Relaxed surfaces of Ga2As2ZnBeTe2 (P2221)

Miller indices refer to the conventional cell with roughly a = 11.6 Å, b = 11.6 Å, c = 5.8 Å. A slab's termination, or an adsorbate's site, needn't be the most stable one. Unless it was free, the lattice is the bulk crystal's, which may come from another functional.

A (110) slab (16 As, 8 Be, 16 Ga, 16 Te and 8 Zn atoms), relaxed in r2SCAN:
64
Lattice="5.7574 0 0 0 16.3636 0 0 0 28.8593" pbc="T T F"
Te 1.364 15.423 6.896
As 1.657 11.056 7.102
Te 1.495 3.108 7.151
As 1.505 7.17 7.165
Zn 0.479 13.065 7.608
Be 0.343 1.061 7.692
Ga 0.334 9.187 7.843
Ga 0.219 5.289 7.886
Te 4.232 1.133 9.148
Zn 2.766 15.308 9.107
Be 2.881 3.2 9.222
Ga 2.784 7.14 9.301
Ga 2.709 11.055 9.303
As 4.126 5.074 9.387
As 4.247 9.133 9.446
Te 4.338 13.196 9.391
Te 1.445 3.102 11.243
Zn 5.683 0.964 11.33
As 1.301 11.249 11.348
Ga 5.579 5.242 11.405
As 1.389 7.177 11.362
Be 0.044 13.139 11.386
Te 1.409 15.176 11.396
Ga 5.707 9.183 11.453
Ga 2.821 11.05 13.238
Ga 2.932 7.142 13.297
Te 4.172 0.894 13.445
As 4.248 5.104 13.427
Te 4.27 13.3 13.352
Zn 2.806 3.174 13.506
As 4.341 9.164 13.502
Be 2.728 15.269 13.472
As 1.37 3.005 15.433
Zn 5.685 4.935 15.353
Te 1.293 7.215 15.414
Be 5.607 9.203 15.387
As 1.462 15.308 15.358
Te 1.391 11.172 15.508
Ga 0.053 0.967 15.563
Ga 5.699 13.422 15.621
Ga 2.828 15.29 17.407
As 4.267 0.932 17.497
Ga 2.701 2.867 17.454
Zn 2.805 7.144 17.53
Te 4.288 9.297 17.463
Be 2.923 11.333 17.473
As 4.18 13.223 17.512
Te 4.324 5.007 17.616
As 1.368 15.339 19.414
As 1.248 3.035 19.472
Te 1.459 11.277 19.469
Ga 5.663 0.969 19.558
Be 0.002 4.909 19.638
Ga 5.588 13.417 19.556
Te 1.353 6.976 19.712
Zn 5.645 9.164 19.753
Ga 3.098 2.82 20.973
Ga 3.212 15.286 21.016
Be 3.222 7.048 21.168
Zn 3.358 11.407 21.251
As 4.384 0.939 21.694
Te 4.374 5.001 21.709
As 4.536 13.416 21.758
Te 4.243 9.049 21.963

A (110) slab (16 As, 8 Be, 16 Ga, 16 Te and 8 Zn atoms), relaxed in r2SCAN:
64
Lattice="5.7574 0 0 0 16.3636 0 0 0 28.7636" pbc="T T F"
Te 1.4 3.126 6.863
As 1.524 7.214 7.033
As 1.451 11.259 7.077
Te 1.614 15.101 7.145
Zn 0.33 0.909 7.633
Ga 0.21 5.305 7.743
Ga 0.366 9.221 7.756
Be 0.457 13.101 7.76
Ga 2.835 11.083 9.043
Ga 2.916 7.173 9.086
Zn 2.71 3.117 9.215
Te 4.154 0.882 9.323
As 4.156 5.08 9.267
Te 4.307 13.311 9.254
Be 2.716 15.247 9.332
As 4.323 9.175 9.376
Zn 5.664 4.906 11.181
Te 1.288 7.197 11.247
Be 5.622 9.207 11.241
As 1.378 2.988 11.262
As 1.469 15.31 11.257
Te 1.419 11.181 11.379
Ga 0.039 0.964 11.465
Ga 5.719 13.417 11.541
Ga 2.702 2.862 13.314
Zn 2.818 7.124 13.348
Te 4.259 9.295 13.255
Be 2.926 11.349 13.349
Ga 2.811 15.285 13.332
As 4.255 0.928 13.406
Te 4.33 4.99 13.444
As 4.175 13.233 13.416
As 1.297 3.033 15.348
Te 1.451 11.276 15.32
Ga 5.69 0.981 15.431
Be 0.047 4.917 15.415
Zn 5.697 9.142 15.415
Ga 5.58 13.404 15.449
As 1.376 15.338 15.357
Te 1.38 6.971 15.508
Ga 2.84 2.849 17.223
Ga 2.917 15.303 17.298
Te 4.298 5.085 17.384
As 4.348 0.956 17.506
Be 2.743 7.059 17.522
Te 4.166 9.07 17.516
As 4.257 13.278 17.502
Zn 2.786 11.36 17.583
Be 5.595 1.019 19.431
As 1.444 7.091 19.387
Te 1.275 15.384 19.441
Te 1.429 2.955 19.51
As 1.278 11.186 19.496
Zn 5.588 13.149 19.548
Ga 5.713 5.183 19.721
Ga 0.037 9.093 19.677
Be 3.335 3.165 21.003
Ga 3.245 7.045 21.007
Ga 3.089 10.961 21.02
Zn 3.209 15.357 21.13
Te 4.493 1.165 21.618
As 4.33 5.007 21.686
As 4.403 9.053 21.731
Te 4.279 13.14 21.901

A (021) slab (24 As, 12 Be, 24 Ga, 24 Te and 12 Zn atoms), relaxed in r2SCAN with the first 32 atoms held:
96
Lattice="11.5535 0 0 0 16.3363 0 0 0 24.7661" pbc="T T F"
Be 4.259 10.259 11.223
Ga 10.208 10.272 11.214
Te 5.777 12.183 11.24
Te 5.777 4.108 11.332
As 0 8.189 11.329
As 0 0.087 11.395
As 0 4.193 11.417
Ga 4.087 6.191 11.373
Ga 10.094 6.191 11.373
Te 5.777 8.274 11.414
As 0 12.294 11.35
Zn 4.346 14.359 11.373
Zn 10.308 14.359 11.373
Te 5.777 0.199 11.506
Be 4.259 2.123 11.523
Ga 10.208 2.109 11.532
As 2.898 2.159 13.334
Te 2.905 10.263 13.278
Ga 1.346 0.237 13.417
Be 7.295 0.228 13.43
Ga 1.46 4.162 13.415
Ga 7.467 4.162 13.415
As 8.656 6.285 13.375
Ga 1.346 8.087 13.413
Be 7.295 8.096 13.4
Te 8.648 10.15 13.391
Zn 1.246 12.33 13.415
Zn 7.208 12.33 13.415
Te 8.648 14.509 13.439
As 8.656 2.039 13.454
As 2.898 6.165 13.496
Te 2.905 14.397 13.552
As 0.163 0.036 6.946
Te 5.777 16.268 6.928
As 0.24 4.228 7.127
Te 5.772 8.133 7.128
As 0.202 12.216 7.111
Te 5.897 12.314 7.146
Te 5.947 4.329 7.21
As 0.129 8.217 7.164
Zn 10.69 2.111 7.588
Ga 10.67 14.359 7.616
Zn 4.724 2.131 7.727
Be 4.692 14.323 7.733
Ga 10.544 6.161 7.815
Ga 10.513 10.244 7.781
Be 4.601 6.153 7.915
Ga 4.513 10.277 7.878
Zn 1.08 0.11 9.2
Zn 7.125 0.1 9.205
Te 2.864 14.363 9.223
Te 8.659 2.238 9.304
Ga 1.316 4.278 9.297
Be 7.286 4.273 9.274
As 2.881 6.195 9.281
Ga 1.409 8.17 9.278
Ga 7.453 8.194 9.283
As 8.612 10.334 9.288
Ga 1.322 12.173 9.305
Be 7.284 12.169 9.266
Te 8.597 14.24 9.287
As 8.639 6.081 9.359
Te 2.873 2.112 9.497
As 2.811 10.206 9.505
As 11.484 4.135 15.349
Be 4.255 6.19 15.346
Ga 10.168 6.227 15.349
Te 5.761 8.128 15.337
Te 5.774 0.042 15.43
As 11.499 8.253 15.411
As 11.466 12.34 15.442
As 11.503 0.128 15.454
Ga 4.106 2.115 15.458
Ga 10.029 2.124 15.526
Te 5.795 4.219 15.518
Zn 4.278 10.296 15.564
Te 5.761 12.462 15.618
Be 4.243 14.414 15.644
Zn 10.179 10.291 15.655
Ga 10.161 14.388 15.687
Ga 1.731 3.991 16.921
Ga 1.741 12.597 16.936
Ga 1.834 0.055 16.96
Be 7.69 4 17.033
Zn 1.705 8.225 16.974
Zn 7.626 8.261 17.118
Be 7.665 12.536 17.088
Ga 7.854 0.1 17.155
Te 3.113 6.115 17.551
As 3.087 14.458 17.6
As 2.992 2.086 17.651
As 8.816 2.226 17.653
Te 8.839 6.029 17.665
As 8.812 14.329 17.717
Te 2.889 10.374 17.812
Te 8.673 10.473 17.838

A (201) slab (24 As, 12 Be, 24 Ga, 24 Te and 12 Zn atoms), relaxed in r2SCAN with the first 32 atoms held:
96
Lattice="11.588 0 0 0 16.3118 0 0 0 24.7763" pbc="T T F"
Be 2.78 0.981 11.237
Ga 8.805 5.065 11.208
Te 4.231 2.966 11.311
As 10.11 2.968 11.302
Ga 2.783 9.004 11.347
Be 8.808 13.11 11.341
Be 8.808 1.115 11.371
Ga 2.783 5.221 11.365
As 4.314 7.112 11.356
As 10.202 7.112 11.356
Te 4.231 11.259 11.4
As 10.11 11.257 11.409
Te 4.156 15.268 11.356
Te 10.082 15.268 11.356
Ga 8.805 9.16 11.504
Be 2.78 13.244 11.475
Ga 0 3.202 13.221
Zn 5.794 7.246 13.255
As 1.478 13.169 13.328
Te 7.357 13.178 13.327
Te 1.506 0.989 13.395
Te 7.432 0.989 13.395
Zn 5.794 3.018 13.404
Ga 0 7.095 13.406
As 1.386 9.145 13.395
As 7.274 9.145 13.395
Ga 0 11.195 13.384
Zn 5.794 15.271 13.385
As 1.478 5.12 13.462
Te 7.357 5.111 13.463
Zn 5.794 11.043 13.535
Ga 0 15.087 13.568
As 4.375 3.078 6.965
Te 4.184 11.157 7.012
Te 4.295 15.239 7.007
As 10.369 3.128 7.124
Te 4.241 7.203 7.059
As 10.259 7.194 7.144
Te 10.207 11.181 7.146
As 10.302 15.186 7.074
Ga 9.327 1.011 7.667
Be 3.237 13.203 7.715
Ga 3.162 1.197 7.791
Ga 3.13 4.96 7.78
Ga 9.106 5.167 7.803
Be 9.172 9.017 7.754
Be 3.062 9.171 7.809
Be 9.22 13.344 7.757
Zn 5.751 3.192 9.043
Ga 0.005 15.407 9.097
Ga 11.517 7.159 9.227
Zn 5.704 11.189 9.18
Zn 5.759 15.246 9.243
Ga 11.55 3.052 9.29
As 7.218 5.092 9.312
As 1.45 9.101 9.293
Te 7.307 9.116 9.253
Te 7.397 13.214 9.297
Te 7.308 1.052 9.386
As 1.336 5.101 9.386
Zn 5.71 6.997 9.355
Ga 11.527 11.003 9.433
Te 1.513 13.215 9.367
As 1.428 1.054 9.455
As 10.034 7.041 15.335
Te 10.041 3.03 15.395
Be 2.755 5.058 15.352
Te 4.206 7.041 15.421
Ga 8.723 9.142 15.352
As 10.128 11.182 15.365
Be 8.782 0.856 15.479
Te 4.164 3.031 15.494
Be 8.757 5.192 15.524
Ga 2.751 9.293 15.473
As 4.298 11.172 15.464
Ga 2.766 13.067 15.453
Te 4.266 15.314 15.538
As 10.076 15.309 15.46
Be 2.799 0.982 15.597
Ga 8.738 13.216 15.689
Ga 0.218 7.343 16.884
Ga 0.387 15.212 16.948
Ga 0.486 2.802 17.008
Zn 6.253 3.009 17.01
Zn 6.197 7.126 17.039
Ga 0.332 11.201 16.965
Zn 6.112 11.386 17.006
Zn 6.363 15.06 17.11
As 1.684 0.858 17.581
Te 7.611 0.951 17.608
Te 1.564 5.118 17.57
As 1.526 9.193 17.648
As 1.547 13.191 17.611
Te 7.583 5.084 17.661
Te 7.466 9.217 17.686
As 7.522 13.136 17.754
